Relaxed structures from a DFT study of the reaction Si-CH3 + H2 → Si-H + CH4 of one molecule with one Si-CH3 bond in hydrogenated amorphous silicon carbide (SiC:H) with 42% H (modelled as Si40C44H60)

They can include metastable forms, forms that only their symmetry keeps from distorting, and reference structures, such as a clean host or a free molecule. Many lattices were held, and may come from another functional. Learned potentials proposed many of the starting structures, and made any amorphous part.

A cell of the film with the gas or its products, at a minimum along the reaction's path (44 C, 62 H and 40 Si atoms), relaxed in r2SCAN+rVV10:
146
Lattice="11.3069 0.6532 0.2007 0.643 11.8084 0.0345 0.1989 0.0314 11.1319" pbc="T T T"
C 1.927 6.901 0.095
H 3.032 6.881 0.085
C 4.025 2.726 0.394
Si 8.928 5.228 0.356
H 3.061 10.384 0.425
H 11.114 6.144 0.535
H 3.669 1.717 0.609
C 10.322 12.153 0.554
Si 9.092 2.116 0.812
C 7.176 2.23 0.78
H 1.627 6.129 0.805
Si 1.45 8.57 0.887
Si 5.647 5.379 0.95
H 5.347 6.844 0.959
H 1.522 4.221 1.138
C 10.849 9.273 1.059
Si 6.551 0.545 1.245
C 10.318 6.072 1.286
C 7.419 5.091 1.619
H 5.526 10.222 1.668
H 5.21 0.678 1.834
Si 3.899 3.937 1.791
C 8.195 8.218 1.866
Si 10.088 7.811 2.041
Si 10.056 10.919 2.01
C 2.045 4.127 2.092
H 10.71 5.426 2.078
H 2.983 0.996 2.227
Si 7.491 3.315 2.295
C 9.29 2.789 2.542
H 1.726 3.176 2.538
C 8.213 11.387 2.543
H 10.074 3.542 2.638
H 3.435 6.421 2.573
C 2.1 8.823 2.606
Si 7.579 6.607 2.683
H 2.353 9.89 2.69
C 5.617 9.936 2.726
H 1.742 4.93 2.762
H 3.004 8.265 2.829
H 5.028 9.021 2.808
Si 7.491 9.699 3.017
C 3.418 1.037 3.23
H 0.519 6.245 3.26
H 3.314 6.353 3.304
H 9.387 2.065 3.353
Si 4.586 2.562 3.468
H 5.399 5.805 3.5
C 6.506 2.465 3.592
H 8.713 6.369 3.629
H 5.419 7.556 3.637
C 6.035 6.666 3.738
C 11.048 7.619 3.77
Si 0.724 8.588 3.817
C 10.863 10.679 3.778
H 2.574 1.233 3.916
Si 4.831 11.239 3.866
H 11.463 11.577 4.02
Si 7.075 0.716 4.069
H 8.075 4.852 4.559
H 3.8 10.508 4.667
C 8.027 9.613 4.92
H 0.953 4.159 4.986
H 3.276 5.595 4.964
C 6.134 11.891 5.002
H 9.276 1.283 5.177
C 4.498 3.163 5.225
H 1.301 8.696 5.186
Si 9.617 10.663 5.227
Si 6.395 3.319 5.25
C 8.44 0.6 5.366
C 7.482 4.806 5.489
Si 6.628 6.459 5.479
Si 10.43 7.157 5.606
H 1.474 2.683 5.763
Si 3.252 4.378 5.83
Si 8.306 7.998 5.844
C 1.476 3.776 5.874
Si 4.879 1.491 6.079
H 9.495 3.305 6.144
Si 6.704 10.473 6.052
H 2.603 0.697 6.332
H 11.51 7.87 6.335
H 5.618 9.475 6.308
H 5.507 6.539 6.453
C 6.532 2.115 6.637
Si 8.824 4.491 6.757
H 10.918 9.483 7.016
C 10.198 10.304 7.001
Si 7.762 0.823 7.115
C 3.384 0.966 7.056
C 10.179 5.788 7.075
H 3.62 4.885 7.173
H 12.051 12.36 7.201
H 11.109 2.489 7.313
Si 0.417 4.143 7.402
H 2.655 7.883 7.511
H 2.986 1.773 7.682
C 8.358 8.11 7.716
C 7.417 11.115 7.698
H 4.179 11.896 7.717
H 5.47 4.254 7.834
Si 11.032 11.636 8.008
Si 6.427 3.146 8.069
H 7.382 7.868 8.149
Si 8.736 9.827 8.141
C 11.099 3.129 8.197
H 6.515 6.234 8.343
H 11.522 8.376 8.258
C 8.066 3.982 8.388
H 3.156 10.54 8.395
Si 9.659 6.981 8.564
C 2.752 7.849 8.608
C 8.992 0.975 8.691
H 0.546 2.045 8.672
H 2.443 4.237 8.828
H 3.811 7.636 8.82
C 1.488 4.781 8.881
H 4.632 2.131 9.041
Si 9.449 2.887 9.069
C 5.697 1.938 9.243
C 11.215 7.863 9.185
Si 2.354 9.607 9.212
Si 6.484 11.887 9.229
Si 7.289 5.441 9.322
Si 1.61 6.586 9.412
C 11.858 10.764 9.411
H 5.139 11.264 9.352
H 0.956 4.34 9.745
H 5.015 4.832 9.879
C 9.124 9.746 9.98
C 8.618 6.503 10.14
Si 10.854 9.352 10.237
H 0.853 0.766 10.258
Si 9.178 11.615 10.322
C 5.973 4.686 10.402
Si 0.915 11.245 10.639
H 3.626 3.126 10.677
H 6.713 8.505 10.721
Si 5.955 2.826 10.825
C 9.798 3.541 10.826
C 7.363 11.538 10.81
H 10.894 3.648 10.9
Si 8.169 8.299 10.978
H 7.177 10.483 11.011
C 2.351 10.062 11.059

A cell of the film with the gas or its products, at a minimum along the reaction's path (44 C, 62 H and 40 Si atoms), relaxed in r2SCAN+rVV10:
146
Lattice="11.3069 0.6532 0.2007 0.643 11.8084 0.0345 0.1989 0.0314 11.1319" pbc="T T T"
C 1.964 6.904 0.054
Si 9.004 5.3 0.337
C 3.95 3.016 0.419
H 11.125 6.333 0.382
H 3.089 10.421 0.49
C 10.351 12.226 0.548
H 3.499 2.049 0.652
H 1.684 6.101 0.744
Si 9.095 2.19 0.791
C 7.161 2.324 0.759
Si 5.797 5.506 0.929
H 5.507 6.972 0.924
Si 1.498 8.551 0.902
C 10.899 9.327 1.06
Si 6.577 0.621 1.22
C 10.414 6.17 1.2
C 7.525 5.17 1.608
H 5.596 10.282 1.644
H 0.953 2.813 1.75
H 5.221 0.74 1.777
Si 4.053 4.22 1.842
H 10.929 5.521 1.911
C 8.248 8.283 1.855
Si 10.136 7.864 2.026
Si 10.106 10.986 2
H 3.034 1.074 2.207
H 2.851 5.04 2.16
Si 7.499 3.389 2.28
C 9.272 2.852 2.52
C 8.252 11.468 2.53
H 10 3.651 2.587
C 2.195 8.549 2.626
Si 7.63 6.682 2.682
C 5.677 10 2.704
C 0.957 2.937 2.836
H 2.812 7.661 2.82
H 5.08 9.09 2.787
H 2.816 9.437 2.79
Si 7.548 9.771 3.005
H 0.294 3.751 3.126
C 3.496 1.112 3.197
H 1.958 3.184 3.173
H 0.619 2.018 3.316
H 9.422 2.145 3.334
H 0.558 6.268 3.263
Si 4.605 2.667 3.464
H 5.4 5.905 3.484
C 6.521 2.548 3.587
H 5.469 7.651 3.618
H 8.745 6.457 3.651
C 6.065 6.747 3.718
C 11.077 7.637 3.766
Si 0.77 8.595 3.808
C 10.941 10.729 3.756
Si 4.901 11.315 3.83
H 2.665 1.267 3.903
H 11.558 11.615 3.999
Si 7.114 0.795 4.054
H 8.093 4.918 4.558
H 3.841 10.596 4.606
H 3.315 5.619 4.753
C 8.087 9.691 4.907
H 0.982 4.348 5.023
C 6.181 11.964 4.991
H 9.317 1.371 5.166
C 4.519 3.234 5.235
H 1.331 8.745 5.179
Si 9.681 10.74 5.214
C 8.488 0.677 5.348
Si 6.417 3.393 5.259
C 7.503 4.882 5.489
Si 6.654 6.541 5.465
Si 10.458 7.204 5.601
H 1.502 2.826 5.688
Si 3.29 4.51 5.758
Si 8.345 8.07 5.832
C 1.516 3.908 5.872
Si 6.758 10.548 6.04
Si 4.906 1.555 6.073
H 9.52 3.378 6.123
H 2.632 0.757 6.281
H 11.539 7.92 6.328
H 5.675 9.544 6.288
H 5.533 6.637 6.434
C 6.557 2.18 6.649
Si 8.849 4.556 6.753
C 3.406 0.998 7.024
H 3.677 5.148 7.041
H 10.962 9.549 7.003
C 10.253 10.38 6.994
H 0.814 11.771 7.011
Si 7.809 0.895 7.104
C 10.207 5.848 7.077
H 11.143 2.562 7.282
Si 0.458 4.211 7.401
H 2.704 8 7.513
H 2.997 1.781 7.672
C 8.402 8.189 7.705
C 7.461 11.193 7.691
H 4.196 11.905 7.652
H 5.484 4.322 7.833
Si 11.095 11.702 8.012
Si 6.437 3.211 8.086
H 7.427 7.952 8.142
Si 8.786 9.903 8.132
C 11.139 3.191 8.175
H 11.566 8.453 8.244
H 6.585 6.298 8.304
C 8.095 4.033 8.383
H 3.246 10.619 8.506
H 0.584 2.092 8.644
Si 9.703 7.055 8.551
C 2.804 7.926 8.608
C 9.045 1.039 8.68
H 2.529 4.338 8.726
C 1.558 4.84 8.847
H 3.863 7.7 8.809
H 4.602 2.203 9.025
Si 9.491 2.949 9.054
C 11.265 7.93 9.166
Si 6.511 11.964 9.227
C 5.659 2.019 9.269
Si 7.345 5.511 9.3
Si 2.413 9.666 9.265
H 5.178 11.316 9.348
Si 1.66 6.641 9.379
C 11.921 10.833 9.425
H 1.1 4.374 9.739
H 5.06 5.001 9.896
C 9.182 9.814 9.972
C 8.668 6.573 10.125
Si 10.912 9.413 10.235
H 0.937 0.807 10.311
Si 9.226 11.681 10.308
C 6.022 4.793 10.386
H 3.605 3.456 10.687
H 6.77 8.59 10.701
Si 0.96 11.296 10.672
Si 5.914 2.946 10.837
C 9.842 3.601 10.808
C 7.415 11.611 10.789
H 10.94 3.681 10.889
Si 8.222 8.369 10.964
H 7.229 10.556 10.986
C 2.378 10.089 11.132
H 3.269 6.94 11.187

A cell of the film after the reaction, with the volatile product taken out (43 C, 58 H and 40 Si atoms), relaxed in r2SCAN+rVV10:
141
Lattice="11.3069 0.6532 0.2007 0.643 11.8084 0.0345 0.1989 0.0314 11.1319" pbc="T T T"
Si 9.008 5.301 0.348
C 3.975 3 0.414
H 11.172 6.265 0.474
H 3.095 10.401 0.487
H 3.53 2.027 0.629
C 10.362 12.221 0.552
H 1.699 6.085 0.727
Si 9.125 2.191 0.797
C 7.194 2.327 0.776
Si 5.783 5.508 0.946
H 5.502 6.975 0.938
Si 1.5 8.534 0.895
C 10.901 9.314 1.058
Si 6.593 0.629 1.23
C 10.412 6.14 1.253
C 7.521 5.175 1.621
H 5.583 10.299 1.649
H 5.239 0.76 1.791
Si 4.026 4.202 1.84
C 8.244 8.289 1.86
H 10.863 5.489 2.011
Si 10.134 7.86 2.037
Si 10.109 10.982 2.004
H 3.062 1.1 2.17
H 2.763 4.929 2.168
Si 7.539 3.398 2.296
C 9.329 2.851 2.531
C 8.257 11.471 2.537
H 10.111 3.605 2.631
C 2.195 8.534 2.621
Si 7.623 6.693 2.69
C 5.663 10.024 2.711
H 2.802 7.641 2.821
H 5.064 9.115 2.798
H 2.826 9.416 2.779
Si 7.538 9.782 3.011
C 3.47 1.151 3.182
H 9.434 2.113 3.328
H 0.548 6.266 3.274
Si 4.613 2.678 3.459
H 5.388 5.919 3.487
C 6.537 2.557 3.591
H 5.462 7.665 3.619
H 8.734 6.474 3.664
C 6.055 6.76 3.723
H 2.606 1.346 3.842
C 11.074 7.643 3.774
Si 0.773 8.595 3.809
C 10.943 10.727 3.76
Si 4.876 11.347 3.833
H 11.556 11.616 4.002
Si 7.113 0.802 4.06
H 8.086 4.936 4.563
H 3.818 10.628 4.611
H 3.282 5.606 4.697
H 0.948 4.209 4.924
C 8.078 9.7 4.912
C 6.171 11.979 4.989
H 9.312 1.377 5.169
C 4.521 3.243 5.228
H 1.342 8.745 5.178
Si 9.679 10.743 5.217
Si 6.417 3.402 5.26
C 8.485 0.68 5.354
C 7.494 4.895 5.493
Si 6.642 6.552 5.471
Si 10.449 7.215 5.6
H 1.532 2.764 5.712
Si 3.261 4.504 5.708
C 1.498 3.858 5.809
Si 8.335 8.078 5.836
Si 6.747 10.56 6.04
Si 4.904 1.569 6.075
H 9.503 3.382 6.123
H 2.634 0.764 6.302
H 11.524 7.933 6.331
H 5.662 9.559 6.288
H 5.52 6.643 6.441
C 6.557 2.191 6.651
Si 8.841 4.565 6.752
C 3.411 1.014 7.037
H 3.62 5.159 6.99
H 10.96 9.553 7.006
C 10.251 10.384 6.997
H 0.816 11.77 7.014
Si 7.807 0.902 7.108
C 10.204 5.853 7.062
H 11.126 2.553 7.275
Si 0.453 4.206 7.354
H 2.7 8.003 7.5
H 3.005 1.799 7.685
C 8.401 8.191 7.71
C 7.458 11.199 7.693
H 4.209 11.925 7.67
H 5.475 4.327 7.84
Si 11.095 11.703 8.015
Si 6.437 3.221 8.088
Si 8.784 9.907 8.134
C 11.133 3.195 8.159
H 7.427 7.954 8.15
H 11.565 8.456 8.239
H 6.583 6.309 8.328
C 8.094 4.045 8.386
Si 9.706 7.055 8.55
H 3.248 10.618 8.504
H 0.584 2.102 8.625
C 2.803 7.924 8.594
C 9.046 1.044 8.684
H 2.534 4.337 8.686
C 1.561 4.838 8.799
H 3.863 7.697 8.791
H 4.619 2.208 9.053
Si 9.492 2.956 9.054
C 11.266 7.93 9.16
Si 6.519 11.971 9.235
C 5.681 2.026 9.278
Si 7.351 5.518 9.315
Si 2.414 9.661 9.259
Si 1.661 6.634 9.358
C 11.923 10.83 9.425
H 5.183 11.331 9.359
H 1.095 4.364 9.682
H 5.071 4.989 9.904
C 9.184 9.818 9.973
C 8.681 6.576 10.135
Si 10.912 9.409 10.234
H 0.946 0.798 10.311
Si 9.232 11.684 10.314
C 6.032 4.796 10.403
H 3.642 3.441 10.675
H 6.773 8.586 10.7
Si 0.969 11.288 10.673
Si 5.945 2.948 10.849
C 9.852 3.606 10.809
C 7.421 11.617 10.799
H 10.949 3.698 10.882
Si 8.226 8.373 10.969
H 7.233 10.562 11.001
C 2.383 10.075 11.128
C 2.168 6.922 11.169
H 3.274 6.933 11.165

A cell of the film after the reaction, with the volatile product taken out (43 C, 58 H and 40 Si atoms), relaxed in r2SCAN+rVV10:
141
Lattice="11.3069 0.6532 0.2007 0.643 11.8084 0.0345 0.1989 0.0314 11.1319" pbc="T T T"
C 1.968 6.908 0.07
H 3.074 6.918 0.067
C 3.98 3.009 0.448
Si 9.007 5.318 0.382
H 11.195 6.248 0.546
H 3.094 10.419 0.52
C 10.362 12.238 0.585
H 3.542 2.034 0.665
Si 9.124 2.207 0.832
C 7.195 2.344 0.809
H 1.698 6.104 0.762
Si 1.5 8.552 0.928
Si 5.778 5.526 0.977
H 5.497 6.993 0.968
C 10.9 9.329 1.091
Si 6.593 0.646 1.264
C 10.405 6.15 1.3
C 7.518 5.193 1.654
H 5.58 10.316 1.683
H 5.239 0.777 1.826
Si 4.024 4.214 1.872
C 8.242 8.307 1.894
Si 10.108 10.998 2.037
H 10.817 5.5 2.081
Si 10.133 7.876 2.071
H 3.055 1.117 2.208
H 2.756 4.931 2.199
Si 7.538 3.416 2.328
C 9.329 2.869 2.565
C 8.257 11.488 2.57
H 10.113 3.621 2.663
Si 7.62 6.71 2.723
C 2.194 8.554 2.654
C 5.661 10.041 2.745
H 5.064 9.132 2.831
H 2.821 9.439 2.81
H 2.807 7.664 2.854
Si 7.537 9.799 3.044
C 3.467 1.167 3.219
H 0.547 6.284 3.308
H 9.432 2.133 3.364
Si 4.612 2.694 3.493
H 5.386 5.938 3.521
C 6.537 2.574 3.623
H 8.731 6.493 3.698
H 5.46 7.684 3.656
C 6.053 6.777 3.756
C 11.073 7.661 3.808
Si 0.773 8.612 3.842
C 10.942 10.744 3.792
H 2.605 1.362 3.883
Si 4.874 11.363 3.868
H 11.555 11.634 4.034
Si 7.112 0.819 4.093
H 8.087 4.954 4.595
H 3.819 10.642 4.647
H 3.278 5.619 4.718
C 8.077 9.717 4.946
H 0.945 4.222 4.957
C 6.17 11.997 5.023
H 9.312 1.394 5.202
H 1.343 8.763 5.211
Si 9.678 10.76 5.25
C 4.521 3.261 5.261
Si 6.418 3.42 5.292
C 8.486 0.697 5.386
C 7.495 4.912 5.525
Si 6.641 6.568 5.504
Si 10.448 7.233 5.633
H 1.533 2.78 5.746
Si 3.26 4.522 5.736
C 1.497 3.873 5.842
Si 8.334 8.095 5.869
Si 4.904 1.587 6.108
Si 6.747 10.578 6.073
H 9.504 3.398 6.157
H 2.634 0.785 6.337
H 5.662 9.576 6.322
H 11.522 7.953 6.365
H 5.521 6.658 6.476
C 6.558 2.209 6.683
Si 8.842 4.582 6.784
H 3.619 5.186 7.014
H 10.96 9.571 7.039
C 10.251 10.401 7.03
H 0.815 11.788 7.048
Si 7.807 0.919 7.141
C 3.412 1.032 7.071
C 10.206 5.871 7.094
H 11.129 2.57 7.312
Si 0.454 4.223 7.387
H 2.7 8.02 7.533
H 3.008 1.816 7.721
C 8.4 8.208 7.743
C 7.458 11.216 7.726
H 4.21 11.941 7.701
H 5.475 4.345 7.872
Si 11.094 11.721 8.048
Si 6.438 3.239 8.12
C 11.133 3.213 8.195
H 7.426 7.973 8.184
Si 8.783 9.924 8.167
H 11.564 8.473 8.272
C 8.094 4.064 8.419
H 6.583 6.328 8.362
H 3.246 10.636 8.537
Si 9.706 7.073 8.583
C 2.803 7.942 8.628
C 9.046 1.062 8.717
H 0.583 2.122 8.663
H 2.539 4.36 8.713
C 1.564 4.856 8.83
H 3.862 7.714 8.826
H 4.621 2.226 9.086
Si 9.491 2.974 9.088
C 11.266 7.947 9.193
C 5.683 2.044 9.31
Si 7.351 5.537 9.348
Si 2.413 9.679 9.292
Si 6.519 11.989 9.267
Si 1.66 6.652 9.392
H 5.182 11.351 9.391
C 11.922 10.847 9.458
H 1.103 4.377 9.713
H 5.071 5.001 9.934
C 9.183 9.835 10.006
C 8.681 6.594 10.168
H 0.944 0.815 10.343
Si 10.912 9.426 10.267
Si 9.231 11.701 10.347
C 6.032 4.813 10.436
H 3.643 3.446 10.709
H 6.772 8.603 10.734
Si 0.968 11.305 10.706
C 9.851 3.623 10.843
C 7.42 11.635 10.832
Si 5.948 2.964 10.881
H 10.948 3.716 10.915
Si 8.225 8.39 11.003
H 7.232 10.58 11.033
C 2.381 10.093 11.161

A cell of the film with the gas or its products, at a minimum along the reaction's path (44 C, 62 H and 40 Si atoms), relaxed in r2SCAN+rVV10:
146
Lattice="11.2553 -0.079 0.1815 -0.0796 11.4437 -0.0946 0.1815 -0.0948 11.2771" pbc="T T T"
C 0.81 3.001 0.082
Si 0.407 6.795 0.06
H 6.091 7.767 0.119
C 2.014 5.91 0.374
C 6.58 2.847 0.489
C 1.69 0.093 0.625
H 9.602 5.571 0.609
H 1.786 8.854 0.697
H 3.281 3.588 0.892
Si 7.882 1.584 1.037
Si 1.933 4.191 1.009
H 2.709 6.478 1.002
H 4.348 10.012 1.014
C 9.372 2.807 1.08
H 4.453 1.675 1.23
Si 8.836 7.982 1.177
Si 11.013 11.258 1.218
H 7.611 5.783 1.338
H 6.266 3.418 1.375
Si 11.01 2.05 1.58
H 8.988 3.672 1.637
C 10.7 7.656 1.57
C 8.031 9.673 1.638
H 6.97 9.418 1.78
H 11.214 8.555 1.916
C 7.836 6.618 2.015
Si 2.372 0.738 2.277
C 4.19 1.406 2.254
H 6.875 6.998 2.376
H 10.688 6.974 2.434
H 5.397 10.36 2.542
C 7.405 0.948 2.802
C 0.869 1.859 2.844
H 4.025 4.18 2.792
C 1.494 4.635 2.804
H 0.446 4.987 2.773
H 8.366 6.211 2.885
C 10.437 10.801 2.999
Si 8.495 10.879 3.046
Si 5.544 0.335 3.066
H 2.097 5.503 3.087
Si 4.294 2.878 3.445
H 8.565 3.401 3.546
H 9.677 8.144 3.839
H 2.118 10.072 3.797
C 2.019 11.162 3.78
Si 1.44 3.178 3.939
Si 0.368 0.509 4.02
Si 7.545 2.409 3.971
Si 10.153 9.454 4.349
C 5.867 3.115 4.375
H 6.061 5.887 4.364
H 6.985 8.181 4.636
C 2.994 2.457 4.722
C 5.026 0.319 4.895
C 8.633 10.386 4.874
Si 3.152 0.578 5.141
H 9.787 4.691 5.119
H 3.288 5.428 5.15
H 5.21 10.776 5.185
Si 5.728 4.758 5.271
H 0.877 8.59 5.393
Si 5.859 1.787 5.739
C 7.808 1.85 5.743
Si 7.616 9.055 5.666
Si 0.089 3.088 5.763
H 10.247 6.638 5.816
C 10.964 1.078 5.94
C 3.943 4.975 5.909
C 11.195 9.012 5.854
Si 9.104 0.474 6.093
C 9.88 4.162 6.074
H 0.208 9.996 6.228
Si 3.235 3.285 6.349
H 4.401 8.297 6.565
Si 8.27 3.449 6.657
H 4.002 5.698 6.727
H 6.236 10.939 6.651
C 6.809 4.746 6.812
H 10.149 4.921 6.817
C 6.561 9.927 6.84
Si 10.214 7.697 6.853
H 2.499 8.989 6.931
C 2.567 0.26 6.961
C 1.467 3.079 7.115
C 8.407 8.081 7.143
C 4.783 2.362 7.189
Si 1.023 1.225 7.292
H 2.799 7.153 7.531
Si 5.239 8.983 7.582
Si 7.304 6.484 7.747
C 8.78 -0.003 7.87
H 0.183 6.098 7.874
Si 2.628 10.097 7.893
H 8.655 2.94 7.994
H 1.246 3.618 8.046
H 7.918 0.628 8.143
Si 3.976 0.871 8.078
Si 5.767 3.702 8.1
Si 7.877 9.819 8.12
H 2.366 5.747 8.436
C 10.974 6.955 8.423
C 4.398 10.483 8.416
H 9.577 0.314 8.531
H 10.479 9.776 8.459
C 2.723 6.784 8.561
C 5.926 7.519 8.65
H 8.404 4.472 8.752
H 6.733 2.943 8.926
C 0.492 0.86 9.084
C 8.207 5.493 9.072
H 3.016 2.665 9.191
C 4.78 4.696 9.346
Si 4.463 6.538 9.324
Si 1.196 7.704 9.275
H 3.789 4.244 9.445
C 1.592 9.564 9.394
H 10.836 1.362 9.453
Si 11.255 10.455 9.529
C 3.306 1.702 9.634
H 10.276 3.138 9.558
H 8.02 1.978 9.677
Si 9.681 6.349 9.713
H 8.68 1.753 9.935
C 7.171 9.951 9.933
H 7.567 5.413 9.965
Si 5.363 10.593 10.02
H 9.286 8.609 10.104
Si 7.008 8.116 10.186
H 4.113 1.951 10.329
H 5.267 4.483 10.309
H 5.581 0.572 10.492
Si 1.709 1.374 10.519
C 8.81 7.741 10.557
H 2.64 5.781 10.659
H 4.381 6.904 10.749
Si 10.62 3.541 10.945
H 7.253 3.453 11.085
C 10.506 5.368 11.066
H 4.471 8.622 11.13
Si 2.438 9.864 11.091
C 10.26 10.36 11.094
C 4.293 9.699 11.243
H 5.869 2.381 11.266
H 10.409 9.297 11.31
Si 8.367 10.657 11.319

A cell of the film with the gas or its products, at a minimum along the reaction's path (44 C, 62 H and 40 Si atoms), relaxed in r2SCAN+rVV10:
146
Lattice="11.2553 -0.079 0.1815 -0.0796 11.4437 -0.0946 0.1815 -0.0948 11.2771" pbc="T T T"
C 0.808 3.003 0.081
Si 0.407 6.797 0.061
H 6.091 7.768 0.118
C 2.014 5.912 0.375
C 6.583 2.849 0.48
C 1.689 0.095 0.625
H 9.601 5.575 0.611
H 1.787 8.856 0.698
H 3.279 3.589 0.893
Si 7.883 1.593 1.04
Si 1.931 4.193 1.01
H 2.71 6.479 1.003
H 4.348 10.018 1.014
C 9.373 2.813 1.083
H 4.453 1.679 1.23
Si 8.836 7.984 1.176
Si 11.012 11.26 1.218
H 7.592 5.796 1.325
H 6.279 3.438 1.359
Si 11.009 2.052 1.581
H 8.993 3.678 1.645
C 10.7 7.659 1.57
C 8.03 9.674 1.638
H 6.968 9.419 1.779
H 11.214 8.559 1.915
C 7.835 6.618 2.011
Si 2.371 0.74 2.277
C 4.189 1.408 2.254
H 6.885 7.002 2.394
H 10.688 6.978 2.435
H 5.397 10.362 2.542
C 7.404 0.95 2.802
C 0.868 1.861 2.844
H 4.023 4.182 2.793
C 1.491 4.636 2.805
H 0.443 4.988 2.774
H 8.376 6.192 2.866
C 10.436 10.802 2.998
Si 8.495 10.881 3.045
Si 5.542 0.337 3.066
H 2.094 5.506 3.087
Si 4.292 2.88 3.446
H 8.562 3.406 3.55
H 9.675 8.144 3.837
H 2.118 10.073 3.796
C 2.018 11.164 3.779
Si 1.438 3.18 3.939
Si 0.367 0.51 4.019
Si 7.543 2.412 3.973
Si 10.152 9.454 4.347
C 5.864 3.116 4.377
H 6.059 5.888 4.367
H 6.987 8.182 4.63
C 2.992 2.458 4.723
C 5.024 0.32 4.894
C 8.631 10.385 4.872
Si 3.15 0.58 5.141
H 9.785 4.696 5.136
H 3.287 5.43 5.154
H 5.207 10.777 5.184
Si 5.726 4.758 5.274
H 0.876 8.589 5.39
Si 5.856 1.788 5.74
C 7.806 1.849 5.743
Si 7.614 9.053 5.664
Si 0.088 3.087 5.765
H 10.249 6.636 5.816
C 10.963 1.078 5.939
C 3.942 4.976 5.912
C 11.194 9.012 5.851
Si 9.103 0.473 6.09
C 9.879 4.16 6.088
H 0.208 9.995 6.226
Si 3.234 3.285 6.351
H 4.399 8.295 6.566
H 6.235 10.938 6.65
Si 8.265 3.446 6.658
H 4.001 5.696 6.732
C 6.808 4.744 6.815
H 10.148 4.914 6.835
C 6.56 9.926 6.838
Si 10.214 7.696 6.852
H 2.497 8.989 6.932
C 2.564 0.26 6.962
C 1.466 3.079 7.116
C 8.408 8.08 7.141
C 4.781 2.362 7.19
Si 1.02 1.225 7.294
H 2.798 7.15 7.531
Si 5.238 8.983 7.581
Si 7.303 6.484 7.747
C 8.779 -0.005 7.865
H 0.185 6.1 7.875
Si 2.627 10.097 7.893
H 8.646 2.928 7.998
H 1.244 3.618 8.047
H 7.918 0.626 8.137
Si 3.974 0.871 8.078
Si 5.768 3.697 8.108
Si 7.876 9.818 8.117
H 2.365 5.747 8.44
C 10.974 6.957 8.423
C 4.397 10.483 8.415
H 9.577 0.31 8.525
H 10.478 9.775 8.459
C 2.722 6.784 8.562
C 5.925 7.518 8.649
H 8.406 4.475 8.749
H 6.734 2.94 8.931
C 0.487 0.862 9.085
C 8.209 5.495 9.071
H 3.019 2.666 9.193
Si 4.462 6.538 9.325
Si 1.197 7.705 9.275
C 4.781 4.697 9.35
C 1.591 9.566 9.394
H 10.827 1.358 9.456
H 3.79 4.245 9.457
Si 11.254 10.456 9.528
C 3.304 1.701 9.634
H 8.455 2.124 9.595
H 10.276 3.147 9.557
Si 9.683 6.351 9.714
C 7.171 9.951 9.931
H 8.344 1.501 9.997
H 7.569 5.411 9.964
Si 5.363 10.595 10.019
H 9.286 8.61 10.102
Si 7.007 8.115 10.185
H 4.112 1.945 10.331
H 5.272 4.488 10.312
H 5.583 0.573 10.488
Si 1.706 1.376 10.518
C 8.81 7.742 10.556
H 2.641 5.783 10.66
H 4.379 6.908 10.749
Si 10.618 3.542 10.946
H 7.256 3.436 11.058
C 10.506 5.37 11.068
H 4.471 8.625 11.132
Si 2.438 9.866 11.091
C 10.26 10.361 11.094
C 4.293 9.702 11.243
H 5.867 2.378 11.27
H 10.41 9.299 11.312
Si 8.368 10.654 11.319
